Relaxed point defects in IrSi (Pnma)

Each is one defect in a periodic cell, named by the atoms that it adds and removes. Nearby atoms may have rearranged, and its site needn't be the most stable one. Unless it was free, the lattice is the bulk crystal's, which may come from another functional.

Fe in place of one Ir atom (FeIr31Si32, net moment 2.4 μB), relaxed in r2SCAN:
64
Lattice="5.5415 -6.5006 6.2722 -5.5415 -6.5006 6.2722 -5.5415 -6.5006 -6.2722" pbc="T T T"
Si -4.537 -8.953 -2.739
Si -4.538 -5.688 -2.728
Ir -8.317 -10.53 -1.856
Ir -2.765 -7.336 -1.873
Ir -2.765 -4.041 -1.873
Ir -2.785 -10.585 -1.839
Ir -5.557 -10.578 -1.274
Ir -5.535 -7.327 -1.299
Si -7.334 -12.189 -0.409
Si -1.777 -12.189 -0.371
Si -1.765 -8.961 -0.396
Si -7.299 -8.917 -0.392
Si -1.749 -5.688 -0.439
Si -1.765 -2.415 -0.396
Si -3.794 -10.563 0.412
Si -3.754 -7.311 0.378
Ir -5.569 -12.189 1.31
Fe 0.026 -12.189 1.281
Ir 0.004 -8.968 1.295
Ir -5.536 -8.855 1.295
Ir 0.001 -5.688 1.27
Ir 0.004 -2.408 1.295
Ir -8.399 -12.189 1.807
Ir -2.77 -8.944 1.837
Ir -2.756 -5.688 1.834
Ir -2.725 -12.189 1.862
Si -6.535 -13.852 2.72
Si -1.01 -13.794 2.738
Si -1.01 -10.584 2.738
Si -6.535 -10.525 2.72
Si -1.005 -7.319 2.733
Si -1.005 -4.057 2.733
Si -4.533 -15.474 3.533
Si -4.533 -8.904 3.533
Si 1.005 -8.924 3.533
Si -4.497 -5.688 3.53
Si 0.993 -5.688 3.525
Si -4.57 -12.189 3.555
Ir -2.779 -13.808 4.419
Ir -2.779 -10.569 4.419
Ir -2.775 -7.347 4.416
Ir 2.757 -7.292 4.434
Ir -5.547 -17.131 5.041
Ir -5.545 -13.875 4.979
Ir 0.006 -10.55 4.973
Ir -5.545 -10.502 4.979
Ir -0.015 -7.298 4.999
Ir -5.547 -7.246 5.041
Si -1.753 -12.189 5.867
Si -1.758 -8.96 5.88
Si -3.787 -13.797 6.649
Si -3.787 -10.58 6.649
Si -3.749 -17.01 6.677
Si 1.788 -10.566 6.65
Si -3.749 -7.367 6.677
Si 1.747 -7.313 6.684
Ir 0.017 -12.189 7.559
Ir 0.005 -9.021 7.567
Ir -2.761 -15.367 8.126
Ir -2.768 -12.189 8.118
Ir -2.761 -9.01 8.126
Ir 2.772 -8.933 8.109
Si -1.012 -13.777 9.046
Si -1.012 -10.6 9.046

Fe in place of one Si atom (FeIr32Si31, net moment 3.5 μB), relaxed in r2SCAN:
64
Lattice="5.5415 -6.5006 6.2722 -5.5415 -6.5006 6.2722 -5.5415 -6.5006 -6.2722" pbc="T T T"
Si -4.524 -8.958 -2.775
Fe -4.461 -5.686 -2.489
Ir -8.324 -10.619 -1.904
Ir -2.768 -10.603 -1.895
Ir -2.789 -7.52 -1.795
Ir -2.789 -3.851 -1.798
Ir -5.548 -10.605 -1.337
Ir -5.583 -7.537 -1.179
Si -1.858 -5.686 -0.491
Si -7.264 -12.183 -0.395
Si -1.715 -12.186 -0.395
Si -7.326 -9.029 -0.37
Si -1.726 -2.343 -0.352
Si -1.73 -9.029 -0.349
Si -3.775 -10.623 0.347
Si -3.772 -7.4 0.454
Ir -5.495 -12.188 1.32
Ir 0.037 -12.185 1.319
Ir -5.52 -9.123 1.304
Ir 0.026 -9.102 1.29
Ir -0.038 -5.689 1.252
Ir 0.027 -2.268 1.29
Ir -2.807 -5.681 1.77
Ir -8.266 -12.184 1.85
Ir -2.729 -12.192 1.878
Ir -2.744 -9.09 1.869
Si -1.019 -7.346 2.644
Si -1.014 -4.025 2.643
Si -6.565 -13.761 2.833
Si -6.562 -10.612 2.834
Si -0.971 -13.754 2.855
Si -0.973 -10.618 2.854
Si -4.566 -5.683 3.444
Si 0.985 -5.687 3.435
Si -4.534 -15.42 3.525
Si -4.532 -8.953 3.533
Si 1.017 -8.913 3.498
Si -4.478 -12.19 3.628
Ir 2.774 -7.269 4.377
Ir -2.783 -7.239 4.369
Ir -2.776 -13.893 4.467
Ir -2.776 -10.491 4.468
Ir -5.541 -17.082 4.927
Ir -5.54 -7.284 4.928
Ir -0.007 -7.267 4.934
Ir -5.554 -13.845 5.032
Ir -5.552 -10.535 5.034
Ir -0.044 -10.334 5.091
Si -1.747 -12.19 5.82
Si -1.79 -8.842 5.895
Si -3.79 -17.121 6.611
Si 1.766 -7.252 6.615
Si -3.789 -7.248 6.612
Si -3.767 -13.863 6.71
Si -3.765 -10.514 6.712
Si 1.768 -10.469 6.721
Ir -0.019 -12.185 7.503
Ir 0.019 -8.749 7.572
Ir -2.755 -15.578 8.114
Ir -2.783 -12.19 8.07
Ir -2.756 -8.794 8.112
Ir 2.799 -8.784 8.136
Si -0.998 -13.858 8.915
Si -1.003 -10.514 8.913
